Relaxed point defects in BaBi2O4 (C2/m)

Each is one defect in a periodic cell, named by the atoms that it adds and removes. Nearby atoms may have rearranged, and its site needn't be the most stable one. Unless it was free, the lattice is the bulk crystal's, which may come from another functional.

One interstitial C atom (Ba8Bi16CO32, charge +2), loosely relaxed in r2SCAN+rVV10:
57
Lattice="0.4876 -8.8505 -6.0565 -0.4876 -8.8505 6.0565 -9.3063 -2.2126 -6.5615" pbc="T T T"
Ba -3.857 -8.924 -7.921
Bi -7.233 -15.509 -7.656
Bi -7.289 -11.071 -7.68
Bi -7.24 -6.621 -7.712
O -5.278 -11.019 -7.392
O -7.413 -8.871 -7.062
O -7.119 -4.448 -6.958
O -7.117 -13.341 -6.891
O -1.746 -11.013 -5.807
O -7.823 -11.092 -5.587
O -7.718 -6.637 -5.597
O -7.717 -2.223 -5.615
O -7.818 -15.554 -5.539
O -3.557 -8.799 -5.227
O -3.652 -13.333 -5.061
Bi -8.121 -13.306 -5.012
Bi -1.537 -8.854 -5.005
Bi -8.118 -8.825 -5.012
Bi -8.074 -4.444 -5.003
Bi -8.15 -17.799 -4.93
Ba -5.023 -11.014 -4.783
Ba -5.003 -6.651 -4.803
Bi -1.684 -12.901 -4.722
Ba -5.255 -15.415 -4.637
O -6.259 -17.773 -4.076
O -6.392 -8.873 -3.885
O -6.44 -4.457 -3.757
O -6.515 -13.185 -3.739
O -2.585 -11.201 -3.042
O -2.966 -15.522 -2.925
O -3.019 -6.375 -2.919
O -2.977 -2.425 -2.769
Ba -4.245 -8.889 -1.994
Ba -4.389 -13.181 -1.929
Bi -1.238 -6.385 -1.938
Bi -0.835 -11.297 -1.845
Bi -7.732 -11.216 -1.694
Ba -4.534 -4.497 -1.697
Bi -1.287 -2.303 -1.648
O -5.693 -15.535 -1.504
Bi -0.883 -15.466 -1.396
O -5.734 -10.938 -1.375
O -5.731 -6.921 -1.189
O -1.486 -17.693 -1.081
O -8.532 -8.874 -1.075
O -1.458 -13.201 -0.987
O -1.84 -8.219 -1.04
O -1.66 -4.556 -0.837
O -2.932 -11.005 0.275
O -1.73 -15.45 0.505
O -4.19 -13.424 0.598
Bi -1.545 -9.459 0.66
Bi -2.273 -13.05 1.061
Ba -5.458 -11.157 1.321
O -3.49 -8.272 1.583
O -1.807 -6.806 1.625
C -2.881 -7.226 2.093

One interstitial C atom (Ba8Bi16CO32, charge +4), loosely relaxed in r2SCAN+rVV10:
57
Lattice="0.4876 -8.8505 -6.0565 -0.4876 -8.8505 6.0565 -9.3063 -2.2126 -6.5615" pbc="T T T"
Bi -7.363 -15.448 -7.653
Bi -7.365 -11.175 -7.647
Bi -7.417 -6.67 -7.635
Ba -4.492 -8.833 -7.538
O -5.414 -6.396 -7.341
O -5.36 -11.23 -7.237
O -8.207 -4.445 -7.172
O -7.425 -13.323 -6.89
O -7.284 -8.872 -6.896
O -8.242 -11.098 -5.628
O -1.447 -11.051 -5.634
O -7.725 -2.253 -5.569
O -7.834 -15.59 -5.529
O -7.798 -6.569 -5.517
O -3.486 -13.44 -5.159
O -3.497 -8.846 -5.175
Bi -8.216 -17.781 -4.907
Bi -8.147 -13.403 -4.862
Bi -8.013 -8.756 -4.873
Bi -8.229 -4.408 -4.889
Bi -1.508 -8.856 -4.828
Ba -5.11 -15.462 -4.654
Ba -4.873 -6.573 -4.652
Ba -4.84 -11.128 -4.623
O -6.393 -17.737 -3.931
O -6.241 -8.889 -3.861
O -6.38 -13.235 -3.836
O -6.441 -4.456 -3.848
O -3.019 -16.58 -3.094
O -2.966 -11.051 -2.672
O -3.019 -6.66 -2.651
Ba -4.387 -13.185 -1.8
Bi -1.132 -11.18 -1.782
Bi -1.172 -6.531 -1.795
Bi -7.871 -11.088 -1.653
Ba -4.302 -8.885 -1.75
Ba -4.496 -4.573 -1.72
Bi -0.999 -15.615 -1.476
Bi -1.044 -2.12 -1.471
O -1.276 -8.853 -1.254
O -5.855 -11.075 -1.244
O -5.855 -6.783 -1.213
O -1.548 -13.367 -1.127
O -8.657 -8.891 -1.112
O -1.605 -4.355 -1.12
O -1.056 -17.715 -0.771
O -1.575 -11.056 0.31
O -1.563 -6.653 0.308
O -1.933 -15.518 0.397
O -3.969 -13.165 0.831
Bi -1.279 -8.838 0.844
Bi -1.94 -13.258 1.008
Bi -1.943 -4.475 1.023
O -3.796 -8.86 1.05
Ba -5.573 -11.146 1.37
C -3.605 -8.864 2.337
O -3.54 -9.99 2.967

One interstitial C atom (Ba8Bi16CO32), loosely relaxed in r2SCAN+rVV10:
57
Lattice="0.4876 -8.8505 -6.0565 -0.4876 -8.8505 6.0565 -9.3063 -2.2126 -6.5615" pbc="T T T"
Ba -3.99 -8.862 -7.743
Bi -7.328 -15.567 -7.607
Bi -7.317 -11.079 -7.603
Bi -7.278 -6.618 -7.602
O -5.306 -11.15 -7.26
O -5.267 -6.563 -7.254
O -7.667 -13.317 -6.978
O -7.579 -4.409 -7.008
O -7.317 -8.866 -6.946
O -0.545 -8.599 -6.359
O -1.697 -10.961 -5.847
O -7.798 -15.523 -5.474
O -7.801 -11.105 -5.491
O -7.748 -6.604 -5.487
O -7.556 -2.229 -5.476
O -1.298 -6.776 -5.353
O -3.486 -13.326 -5.248
O -3.592 -8.879 -5.057
Bi -7.987 -17.768 -4.851
Bi -8.142 -13.321 -4.88
Bi -8.094 -8.856 -4.932
Bi -8.057 -4.375 -4.911
Ba -4.927 -15.513 -4.757
Ba -5.025 -11.157 -4.665
Ba -4.951 -6.624 -4.63
Bi -1.751 -9.375 -4.37
O -6.363 -13.338 -3.852
O -6.294 -4.397 -3.867
O -6.241 -17.717 -3.765
O -6.392 -8.897 -3.769
O -2.722 -10.94 -2.978
O -3.157 -15.612 -2.753
O -2.971 -2.055 -2.768
O -3.024 -6.666 -2.636
Bi -1.086 -15.402 -2.539
Ba -4.284 -13.358 -1.856
Ba -4.462 -8.829 -1.855
Ba -4.352 -4.394 -1.856
Bi -1.167 -6.637 -1.785
Bi -1.224 -2.17 -1.714
Bi -1.066 -11.19 -1.604
Bi -7.719 -11.043 -1.578
O -5.669 -11.16 -1.39
O -5.786 -6.569 -1.351
O -1.453 -4.297 -1.253
O -1.37 -8.84 -1.189
O -1.547 -13.312 -1.045
O -7.705 -8.868 -0.804
C -1.282 -16.197 -0.347
O -1.936 -11.065 0.338
O -1.702 -6.551 0.309
O -3.965 -8.78 0.669
O -3.985 -13.32 0.828
Bi -1.934 -8.813 0.961
Bi -1.932 -4.358 0.952
Bi -1.962 -13.196 1.06
Ba -5.29 -11.027 1.278

One interstitial C atom (Ba8Bi16CO32, charge +1, atomic moments summing to 0.6 μB), loosely relaxed in r2SCAN+rVV10:
57
Lattice="0.4876 -8.8505 -6.0565 -0.4876 -8.8505 6.0565 -9.3063 -2.2126 -6.5615" pbc="T T T"
Ba -3.842 -8.935 -7.917
Bi -7.294 -11.072 -7.661
Bi -7.247 -6.627 -7.702
Bi -7.248 -15.51 -7.645
O -5.208 -6.698 -7.561
O -5.279 -11.005 -7.352
O -7.451 -8.875 -7.052
O -7.11 -4.454 -6.953
O -7.095 -13.347 -6.854
O -1.755 -11.034 -5.82
O -7.83 -11.093 -5.565
O -7.722 -6.641 -5.588
O -7.714 -2.231 -5.619
O -7.822 -15.57 -5.52
O -3.552 -8.793 -5.219
O -3.662 -13.344 -5.058
Bi -8.135 -13.327 -4.984
Bi -1.522 -8.873 -5.015
Bi -8.13 -8.826 -4.988
Bi -8.092 -4.45 -4.992
Bi -8.157 -17.819 -4.917
Ba -4.995 -6.642 -4.804
Bi -1.692 -12.907 -4.709
Ba -5.01 -11.01 -4.746
Ba -5.262 -15.421 -4.615
O -6.265 -17.788 -4.062
O -6.385 -8.865 -3.888
O -6.446 -4.45 -3.755
O -6.499 -13.169 -3.731
O -2.571 -11.27 -3.07
O -2.981 -15.518 -2.916
O -3.13 -6.433 -2.859
O -3 -2.429 -2.776
Bi -1.265 -6.334 -2.051
Ba -4.366 -13.178 -1.924
Bi -0.749 -11.223 -1.909
Ba -4.202 -8.884 -1.936
Bi -7.731 -11.234 -1.698
Ba -4.549 -4.495 -1.674
Bi -1.298 -2.323 -1.666
Bi -0.877 -15.447 -1.394
O -5.738 -10.94 -1.388
O -5.737 -6.927 -1.164
O -1.511 -17.711 -1.096
O -1.497 -13.219 -1.067
O -8.527 -8.874 -1.064
O -1.744 -8.169 -1.072
O -1.667 -4.556 -0.864
O -3.01 -10.934 0.206
O -1.663 -15.457 0.552
O -4.144 -13.423 0.615
Bi -1.525 -9.455 0.603
Bi -2.215 -12.953 0.982
Ba -5.454 -11.163 1.316
O -3.516 -8.267 1.58
O -1.805 -6.816 1.637
C -2.897 -7.231 2.099

One interstitial C atom (Ba8Bi16CO32, charge +3, atomic moments summing to 0.7 μB), loosely relaxed in r2SCAN+rVV10:
57
Lattice="0.4876 -8.8505 -6.0565 -0.4876 -8.8505 6.0565 -9.3063 -2.2126 -6.5615" pbc="T T T"
Ba -3.957 -8.937 -7.858
Bi -7.313 -15.491 -7.68
Bi -7.343 -11.064 -7.689
Bi -7.264 -6.629 -7.671
O -5.231 -6.657 -7.527
O -5.355 -11.07 -7.261
O -7.341 -8.877 -6.975
O -7.183 -4.433 -6.966
O -7.277 -13.317 -6.909
O -1.808 -10.961 -5.815
O -8.304 -11.118 -5.699
O -7.866 -15.563 -5.563
O -7.639 -2.207 -5.636
O -7.695 -6.598 -5.545
O -3.584 -8.764 -5.156
O -3.625 -13.373 -5.14
Bi -8.193 -13.374 -4.987
Bi -1.562 -8.842 -4.982
Bi -8.11 -8.736 -4.975
Bi -8.009 -4.353 -4.983
Bi -8.154 -17.828 -4.92
Bi -1.678 -12.877 -4.818
Ba -4.972 -6.587 -4.797
Ba -5.32 -15.391 -4.688
Ba -4.993 -11.029 -4.717
O -6.272 -17.77 -4.041
O -6.391 -8.892 -3.863
O -6.553 -13.141 -3.782
O -6.319 -4.34 -3.831
O -3.063 -15.508 -2.976
O -2.737 -11.27 -3.045
O -2.939 -6.502 -2.817
O -2.986 -2.292 -2.826
Ba -4.236 -8.792 -2.005
Ba -4.395 -13.256 -1.905
Ba -4.487 -4.455 -1.756
Bi -7.673 -11.188 -1.719
Bi -1.153 -11.193 -1.727
Bi -1.205 -6.442 -1.689
Bi -1.306 -2.24 -1.671
Bi -0.861 -15.521 -1.47
O -5.662 -10.942 -1.387
O -5.801 -6.854 -1.241
O -1.545 -17.67 -1.067
O -1.42 -13.322 -1.062
O -8.562 -8.866 -1.112
O -1.528 -8.869 -1.125
O -1.631 -4.374 -0.911
O -2.189 -11.096 0.165
O -1.729 -15.488 0.448
O -4.041 -13.359 0.638
Bi -1.452 -9.197 0.938
Bi -2.062 -13.343 1.069
Ba -5.317 -11.09 1.272
O -3.597 -8.256 1.521
O -1.899 -6.826 1.584
C -3.005 -7.21 2.06

One interstitial N atom (Ba8Bi16NO32, charge -3), loosely relaxed in r2SCAN+rVV10:
57
Lattice="0.4876 -8.8505 -6.0565 -0.4876 -8.8505 6.0565 -9.3063 -2.2126 -6.5615" pbc="T T T"
Ba -3.995 -8.803 -7.712
Bi -7.251 -11.111 -7.524
Bi -7.339 -6.614 -7.497
O -5.238 -11.14 -7.158
O -5.358 -6.596 -7.045
O -9.017 -17.726 -6.908
O -7.513 -13.244 -6.95
O -7.581 -4.462 -6.95
O -7.374 -8.862 -6.813
O -1.317 -11.005 -5.663
O -7.621 -15.475 -5.483
O -3.457 -13.256 -5.373
O -7.735 -11.071 -5.388
O -7.909 -6.657 -5.394
O -7.625 -2.207 -5.436
O -3.576 -8.926 -5.009
Bi -1.544 -8.667 -5.02
Bi -7.891 -17.67 -4.855
Ba -4.808 -15.598 -4.898
Bi -8.014 -13.389 -4.889
Bi -8.054 -4.311 -4.888
Bi -8.154 -8.876 -4.838
Ba -4.915 -11.173 -4.554
Ba -4.912 -6.602 -4.523
O -6.196 -13.43 -3.907
O -6.233 -4.333 -3.933
O -6.161 -17.689 -3.564
O -6.475 -8.824 -3.603
O -3.243 -15.56 -2.822
O -2.691 -6.676 -2.823
O -2.832 -11.112 -2.723
O -2.954 -2.106 -2.707
Ba -4.249 -8.903 -1.91
Ba -4.294 -4.325 -1.931
Bi -1.329 -15.543 -1.83
Ba -4.427 -13.407 -1.77
Bi -1.073 -11.209 -1.662
Bi -1.177 -2.102 -1.664
Bi -7.605 -7.081 -1.551
Bi -1.014 -6.623 -1.623
O -5.566 -6.534 -1.576
O -5.625 -11.174 -1.462
Bi -7.661 -10.617 -1.493
O -1.647 -13.347 -1.167
O -1.662 -17.689 -1.102
O -1.246 -8.899 -1.085
O -1.436 -4.393 -1.092
N -6.865 -8.839 -0.441
O -2.499 -15.517 0.102
O -1.683 -11.158 0.394
O -1.717 -6.651 0.399
O -3.782 -8.899 0.616
O -3.983 -13.203 0.943
Bi -1.968 -13.509 0.971
Bi -1.803 -8.938 1.01
Bi -1.94 -4.349 1.024
Ba -5.337 -10.922 1.248

One interstitial N atom (Ba8Bi16NO32, charge -1), loosely relaxed in r2SCAN+rVV10:
57
Lattice="0.4876 -8.8505 -6.0565 -0.4876 -8.8505 6.0565 -9.3063 -2.2126 -6.5615" pbc="T T T"
Ba -3.953 -8.888 -7.766
Bi -7.302 -15.535 -7.62
Bi -7.296 -11.121 -7.595
Bi -7.305 -6.637 -7.545
O -5.284 -11.12 -7.274
O -5.295 -6.691 -7.247
O -7.453 -13.318 -6.938
O -7.447 -8.878 -6.928
O -7.23 -4.437 -6.82
O -7.738 -15.518 -5.487
O -7.767 -11.113 -5.472
O -7.787 -2.21 -5.465
O -1.23 -11.105 -5.448
O -7.828 -6.658 -5.439
O -3.514 -13.28 -5.252
O -3.562 -8.899 -5.105
Bi -8.092 -17.699 -4.87
Bi -8.116 -13.331 -4.897
Bi -8.143 -8.901 -4.903
Bi -1.529 -8.845 -4.893
Bi -8.06 -4.415 -4.844
Ba -4.864 -15.546 -4.743
Ba -4.951 -11.129 -4.652
Ba -4.944 -6.622 -4.651
O -6.323 -17.715 -3.822
O -6.371 -13.339 -3.817
O -6.4 -8.872 -3.83
O -6.323 -4.404 -3.745
N -2.765 -2.486 -2.781
O -3.041 -15.527 -2.673
O -3.006 -11.156 -2.704
O -2.923 -6.594 -2.733
Ba -4.339 -8.868 -1.99
Ba -4.433 -13.327 -1.819
Ba -4.356 -4.463 -1.8
Bi -1.228 -11.141 -1.691
Bi -1.285 -15.539 -1.599
Bi -1.187 -6.691 -1.625
Bi -7.791 -11.085 -1.534
Bi -1.089 -2.255 -1.475
O -5.77 -11.042 -1.347
O -5.774 -6.679 -1.338
O -1.48 -8.91 -1.166
O -1.626 -17.748 -0.956
O -1.558 -13.338 -1.044
O -1.397 -4.432 -0.956
O -7.942 -8.88 -0.866
O -1.903 -11.115 0.339
O -1.942 -15.522 0.44
O -1.9 -6.64 0.373
O -4.025 -8.759 0.494
O -4.07 -13.297 0.766
Bi -2.065 -8.954 1.045
Bi -2.066 -13.25 1.13
Bi -1.983 -4.485 1.136
Ba -5.391 -11.027 1.287
O -3.353 -10.074 2.632

One interstitial N atom (Ba8Bi16NO32, charge +1, atomic moments summing to 1.5 μB), loosely relaxed in r2SCAN+rVV10:
57
Lattice="0.4876 -8.8505 -6.0565 -0.4876 -8.8505 6.0565 -9.3063 -2.2126 -6.5615" pbc="T T T"
O -5.944 -9.596 -9.34
Ba -3.769 -8.855 -7.797
Bi -7.324 -15.353 -7.716
Bi -7.282 -6.598 -7.589
Bi -7.278 -11.012 -7.529
O -5.259 -6.664 -7.339
O -5.273 -11.022 -7.15
O -7.354 -13.232 -6.888
O -7.476 -8.789 -6.9
O -7.278 -4.366 -6.911
O -1.421 -11.034 -5.704
O -7.981 -15.48 -5.64
O -7.717 -2.086 -5.6
O -7.784 -6.544 -5.456
O -7.832 -11.016 -5.409
Bi -8.489 -17.649 -5.277
O -3.538 -13.2 -5.209
O -3.469 -8.766 -5.21
Bi -1.462 -8.921 -4.976
Bi -8.132 -13.228 -4.906
Bi -8.112 -8.773 -4.86
Bi -8.03 -4.329 -4.912
Ba -4.876 -15.357 -4.76
Ba -4.932 -6.593 -4.699
Ba -4.937 -10.997 -4.604
O -6.403 -13.289 -3.808
O -6.335 -8.777 -3.841
O -6.293 -4.334 -3.821
N -6.655 -17.277 -3.678
O -2.914 -11.011 -2.774
O -2.933 -2.206 -2.767
O -2.986 -15.487 -2.698
O -2.988 -6.541 -2.713
Ba -4.375 -13.284 -1.904
Ba -4.377 -8.762 -1.868
Ba -4.425 -4.349 -1.791
Bi -1.159 -15.461 -1.749
Bi -7.749 -11.097 -1.666
Bi -1.193 -2.212 -1.674
Bi -1.217 -10.989 -1.646
Bi -1.242 -6.584 -1.645
O -5.731 -10.995 -1.407
O -5.817 -6.616 -1.273
O -8.168 -8.789 -1.154
O -1.492 -17.671 -1.055
O -1.49 -13.255 -1.098
O -1.594 -8.797 -1.052
O -1.532 -4.382 -1.045
O -2.028 -11.019 0.343
O -1.438 -15.458 0.432
O -1.973 -6.586 0.382
O -3.964 -13.351 0.679
O -4.12 -8.79 0.814
Bi -1.967 -13.175 1.02
Bi -2.086 -8.779 1.064
Bi -2.003 -4.38 1.077
Ba -5.254 -11.151 1.191

One interstitial N atom (Ba8Bi16NO32, charge +3), loosely relaxed in r2SCAN+rVV10:
57
Lattice="0.4876 -8.8505 -6.0565 -0.4876 -8.8505 6.0565 -9.3063 -2.2126 -6.5615" pbc="T T T"
Ba -3.898 -8.763 -7.891
Bi -7.374 -15.511 -7.663
Bi -7.239 -6.743 -7.696
Bi -7.277 -11.023 -7.628
O -5.246 -11.01 -7.464
O -5.24 -6.542 -7.334
O -7.992 -4.419 -7.061
O -7.297 -13.288 -6.926
O -7.281 -8.843 -6.932
O -8.341 -15.485 -5.668
O -7.705 -6.624 -5.556
O -7.689 -11.014 -5.5
O -7.901 -2.243 -5.5
O -1.143 -11.037 -5.445
O -3.507 -8.848 -5.342
O -3.566 -13.223 -5.122
Bi -1.508 -8.768 -4.988
Bi -8.243 -17.766 -4.901
Bi -8.035 -13.142 -4.909
Bi -8.056 -8.797 -4.927
Bi -8.133 -4.52 -4.853
Ba -4.877 -15.525 -4.671
Ba -4.907 -10.984 -4.749
Ba -4.889 -6.676 -4.699
O -3.233 -3.862 -4.239
O -6.251 -4.446 -3.999
O -6.538 -17.538 -3.77
O -6.302 -13.341 -3.841
O -6.336 -8.778 -3.805
N -2.499 -3.119 -3.54
O -2.939 -15.498 -2.782
O -3.108 -2.291 -2.82
O -3.028 -11.007 -2.703
O -3.139 -6.626 -2.659
Ba -4.316 -13.236 -1.941
Bi -1.175 -15.565 -1.769
Bi -1.188 -10.933 -1.821
Ba -4.473 -8.899 -1.745
Bi -1.355 -6.581 -1.673
Ba -4.647 -4.537 -1.676
Bi -7.852 -11.014 -1.57
O -1.343 -13.267 -1.297
Bi -0.856 -2.24 -1.336
O -5.86 -11.211 -1.202
O -1.6 -8.81 -1.115
O -5.895 -6.72 -1.135
O -1.49 -17.764 -1.049
O -1.609 -4.359 -0.984
O -7.912 -8.852 -0.824
O -1.893 -15.431 0.246
O -1.662 -11.09 0.27
O -2.068 -6.648 0.352
Bi -1.328 -13.252 0.818
O -4.017 -8.999 0.912
Bi -1.983 -8.836 1.011
Bi -2.039 -4.501 1.146
Ba -5.785 -10.899 1.392

One interstitial N atom (Ba8Bi16NO32, charge -2, atomic moments summing to 0.7 μB), relaxed in r2SCAN+rVV10:
57
Lattice="0.4876 -8.8505 -6.0565 -0.4876 -8.8505 6.0565 -9.3063 -2.2126 -6.5615" pbc="T T T"
Ba -3.924 -8.868 -7.926
Bi -7.268 -11.029 -7.662
Bi -7.36 -15.527 -7.555
Bi -7.317 -6.597 -7.618
O -5.274 -6.566 -7.427
O -5.217 -11.113 -7.329
O -7.538 -13.235 -6.986
O -7.511 -4.4 -6.995
O -7.364 -8.812 -6.933
O -1.386 -11.059 -5.655
O -7.597 -2.235 -5.6
O -7.805 -15.42 -5.463
O -7.808 -11.015 -5.494
O -7.734 -6.61 -5.499
O -3.587 -8.821 -5.344
O -3.552 -13.343 -5.218
Bi -1.544 -8.856 -4.984
Bi -8.135 -13.234 -4.927
Bi -8.071 -8.815 -4.912
Bi -8.122 -4.312 -4.885
Bi -8.209 -17.949 -4.831
Ba -4.906 -6.607 -4.771
Ba -4.894 -11.043 -4.733
Ba -5.084 -15.504 -4.637
O -6.362 -13.205 -3.856
O -6.302 -8.843 -3.846
O -6.327 -4.38 -3.85
O -6.44 -17.843 -3.737
N 0.239 -8.665 -3.003
O -2.921 -10.94 -2.79
O -2.947 -6.729 -2.778
O -2.956 -15.53 -2.727
O -2.98 -2.196 -2.727
Ba -4.262 -13.243 -1.929
Ba -4.445 -8.809 -1.818
Ba -4.353 -4.475 -1.824
Bi -1.185 -15.502 -1.663
Bi -7.713 -11.059 -1.664
Bi -1.158 -10.854 -1.699
Bi -1.141 -6.829 -1.733
Bi -1.219 -2.249 -1.642
O -5.696 -11.096 -1.343
O -5.811 -6.61 -1.218
O -1.467 -17.707 -1.083
O -1.484 -13.269 -1.118
O -1.606 -4.401 -1.065
O -1.756 -8.825 -0.964
O -7.924 -8.881 -0.924
O -1.846 -15.477 0.368
O -1.875 -11.021 0.388
O -1.771 -6.665 0.451
O -3.983 -13.274 0.707
O -4.122 -8.798 0.865
Bi -1.95 -13.232 0.984
Bi -1.994 -4.485 1.042
Bi -2.099 -8.808 1.163
Ba -5.374 -11.096 1.325

One interstitial N atom (Ba8Bi16NO32, atomic moments summing to 0.7 μB), loosely relaxed in r2SCAN+rVV10:
57
Lattice="0.4876 -8.8505 -6.0565 -0.4876 -8.8505 6.0565 -9.3063 -2.2126 -6.5615" pbc="T T T"
Ba -4.031 -8.796 -7.746
Bi -7.32 -15.54 -7.619
Bi -7.253 -11.108 -7.603
Bi -7.319 -6.623 -7.549
O -5.23 -11.103 -7.302
O -5.308 -6.616 -7.25
O -7.39 -13.312 -6.933
O -7.373 -8.862 -6.923
O -7.337 -4.425 -6.837
O -7.776 -15.515 -5.493
O -7.743 -11.1 -5.489
O -7.792 -2.208 -5.467
O -1.21 -11.11 -5.425
O -7.825 -6.647 -5.439
O -3.522 -13.292 -5.224
O -3.58 -8.89 -5.119
Bi -8.103 -17.707 -4.869
Bi -8.106 -13.314 -4.909
Bi -8.113 -8.893 -4.911
Bi -1.557 -8.837 -4.885
Bi -8.073 -4.413 -4.824
Ba -4.899 -15.558 -4.741
Ba -4.955 -11.122 -4.66
Ba -4.947 -6.605 -4.649
O -6.335 -17.718 -3.818
O -6.369 -13.341 -3.82
O -6.386 -8.866 -3.822
O -6.313 -4.399 -3.757
O -3.029 -15.542 -2.701
O -2.963 -11.127 -2.724
O -2.917 -6.593 -2.738
N -2.776 -2.496 -2.723
Ba -4.352 -8.874 -1.974
Ba -4.411 -13.306 -1.863
Ba -4.427 -4.519 -1.756
Bi -1.202 -11.123 -1.682
Bi -1.275 -15.579 -1.636
Bi -1.18 -6.649 -1.64
Bi -7.801 -11.071 -1.542
Bi -1.021 -2.247 -1.381
O -5.78 -11.055 -1.35
O -5.789 -6.711 -1.321
O -1.511 -13.36 -1.078
O -1.459 -8.881 -1.148
O -1.646 -17.793 -0.959
O -7.963 -8.878 -0.867
O -1.416 -4.431 -0.932
O -1.89 -11.113 0.337
O -1.953 -15.535 0.396
O -1.907 -6.658 0.364
O -4.022 -8.804 0.543
O -4.048 -13.289 0.734
Bi -2.039 -13.31 1.046
Bi -2.038 -8.892 0.992
Bi -1.997 -4.515 1.161
Ba -5.431 -11.052 1.269
O -3.385 -10.18 2.73

One interstitial N atom (Ba8Bi16NO32, charge +2, atomic moments summing to 0.8 μB), loosely relaxed in r2SCAN+rVV10:
57
Lattice="0.4876 -8.8505 -6.0565 -0.4876 -8.8505 6.0565 -9.3063 -2.2126 -6.5615" pbc="T T T"
Ba -3.88 -8.794 -7.907
Bi -7.262 -6.733 -7.683
Bi -7.372 -15.47 -7.641
Bi -7.304 -11.045 -7.618
O -5.275 -11.015 -7.461
O -5.258 -6.571 -7.315
O -7.975 -4.417 -7.069
O -7.323 -13.276 -6.899
O -7.372 -8.85 -6.946
O -8.304 -15.464 -5.638
O -7.697 -11.019 -5.485
O -1.225 -11.047 -5.495
O -7.719 -6.63 -5.549
O -7.901 -2.227 -5.486
O -3.518 -8.857 -5.342
O -3.534 -13.251 -5.184
Bi -1.517 -8.769 -5.004
Bi -8.222 -17.723 -4.907
Bi -8.048 -13.159 -4.876
Bi -8.051 -8.803 -4.907
Bi -8.146 -4.507 -4.884
Ba -4.889 -11.02 -4.766
Ba -4.871 -15.507 -4.701
Ba -4.849 -6.644 -4.697
O -3.237 -3.854 -4.326
O -6.277 -4.448 -4.015
O -6.29 -8.778 -3.853
O -6.515 -17.523 -3.777
O -6.287 -13.341 -3.837
O -2.964 -15.491 -2.787
O -3.067 -11.016 -2.672
O -3.067 -2.273 -2.737
O -3.105 -6.678 -2.631
Ba -4.351 -13.244 -1.871
Bi -1.197 -10.965 -1.841
Ba -4.5 -8.899 -1.758
Ba -4.522 -4.494 -1.757
Bi -1.219 -15.518 -1.735
Bi -1.308 -6.628 -1.665
Bi -7.876 -11.026 -1.546
Bi -0.972 -2.258 -1.41
O -1.475 -13.251 -1.26
O -5.879 -11.209 -1.189
O -5.877 -6.667 -1.183
O -1.492 -17.738 -1.056
O -1.582 -8.838 -1.11
O -1.545 -4.404 -0.964
O -7.884 -8.833 -0.825
O -1.987 -15.431 0.262
O -1.544 -11.072 0.264
O -1.954 -6.671 0.386
Bi -1.443 -13.214 0.886
O -4.01 -8.973 0.864
Bi -1.975 -8.877 1.023
Bi -2.013 -4.504 1.142
Ba -5.724 -10.919 1.417
N -2.897 -11.964 2.503

One interstitial Co atom (Ba8Bi16CoO32, charge +3, atomic moments summing to 3.8 μB), loosely relaxed in r2SCAN+rVV10:
57
Lattice="0.4876 -8.8505 -6.0565 -0.4876 -8.8505 6.0565 -9.3063 -2.2126 -6.5615" pbc="T T T"
Ba -3.72 -8.872 -7.841
Bi -7.272 -11.098 -7.676
Bi -7.27 -6.612 -7.674
O -5.242 -11.017 -7.56
O -5.24 -6.709 -7.588
Bi -7.408 -15.409 -7.51
O -7.44 -8.856 -7.087
O -7.05 -13.335 -6.775
O -7.03 -4.39 -6.762
O -7.707 -11.055 -5.569
O -1.3 -11.098 -5.646
O -7.696 -6.66 -5.565
O -8.097 -15.486 -5.48
O -8.118 -2.243 -5.503
O -3.53 -13.269 -5.203
O -3.408 -8.827 -5.236
Bi -8.033 -8.858 -4.985
Bi -1.358 -8.922 -5.001
Bi -8.345 -17.713 -4.878
Bi -8.074 -13.178 -4.875
Ba -4.9 -11.072 -4.893
Ba -4.894 -6.62 -4.902
Bi -8.049 -4.544 -4.857
O -6.244 -17.731 -4.466
Ba -4.88 -15.322 -4.394
O -6.242 -8.857 -3.988
O -6.401 -13.153 -3.681
O -6.363 -4.568 -3.678
O -2.89 -11.158 -2.762
O -2.964 -6.539 -2.763
O -2.955 -15.411 -2.571
O -2.944 -2.315 -2.647
Ba -4.047 -8.85 -2.327
Ba -4.39 -13.137 -1.769
Bi -1.113 -15.469 -1.664
Ba -4.443 -4.602 -1.699
Bi -1.172 -11.093 -1.637
Bi -1.223 -6.594 -1.646
Bi -1.17 -2.299 -1.637
Bi -7.903 -11.191 -1.47
O -1.437 -17.719 -1.071
O -1.563 -8.861 -1.114
O -1.422 -13.287 -1.027
O -5.919 -10.593 -0.985
O -5.918 -7.143 -0.952
O -1.533 -4.443 -1.016
O -8.037 -8.866 -0.836
Co -6.127 -8.885 -0.222
O -2.012 -6.65 0.349
O -1.916 -11.063 0.366
O -1.406 -15.497 0.483
O -4.248 -8.88 0.557
O -3.948 -13.33 0.743
Bi -2.187 -8.843 0.952
Bi -1.93 -13.243 1.092
Bi -1.995 -4.453 1.11
Ba -5.325 -11.3 1.628
